Relaxed crystal structures

MnScF6 (C2/c), relaxed in r2SCAN+U:
{"group": "C2/c", "cell": {"a": 11.104, "b": 10.438, "c": 7.561, "beta": 93.39}, "sites": [["Mn", "4a", 0, 0, 0], ["Mn", "4d", 0.25, 0.25, 0.5], ["Sc", "4b", 0, 0.5, 0], ["Sc", "4c", 0.25, 0.25, 0], ["F", "4e", 0, 0.9512, 0.25], ["F", "4e", 0, 0.4397, 0.25], ["F", "8f", 0.2426, 0.2993, 0.2647], ["F", "8f", 0.91, 0.1437, 0.044], ["F", "8f", 0.4021, 0.1512, 0.0606], ["F", "8f", 0.1568, 0.0959, 0.0492], ["F", "8f", 0.654, 0.1073, 0.0525]]}

MnFeF6 (C2/c), relaxed in r2SCANh:
{"group": "C2/c", "cell": {"a": 10.84, "b": 10.119, "c": 7.33, "beta": 93.17}, "sites": [["Mn", "4a", 0, 0, 0], ["Mn", "4d", 0.25, 0.25, 0.5], ["Fe", "4b", 0, 0.5, 0], ["Fe", "4c", 0.25, 0.25, 0], ["F", "4e", 0, 0.9402, 0.25], ["F", "4e", 0, 0.4478, 0.25], ["F", "8f", 0.2502, 0.3035, 0.2597], ["F", "8f", 0.9103, 0.1441, 0.0583], ["F", "8f", 0.4013, 0.1506, 0.049], ["F", "8f", 0.1598, 0.0995, 0.0548], ["F", "8f", 0.6501, 0.104, 0.0524]]}
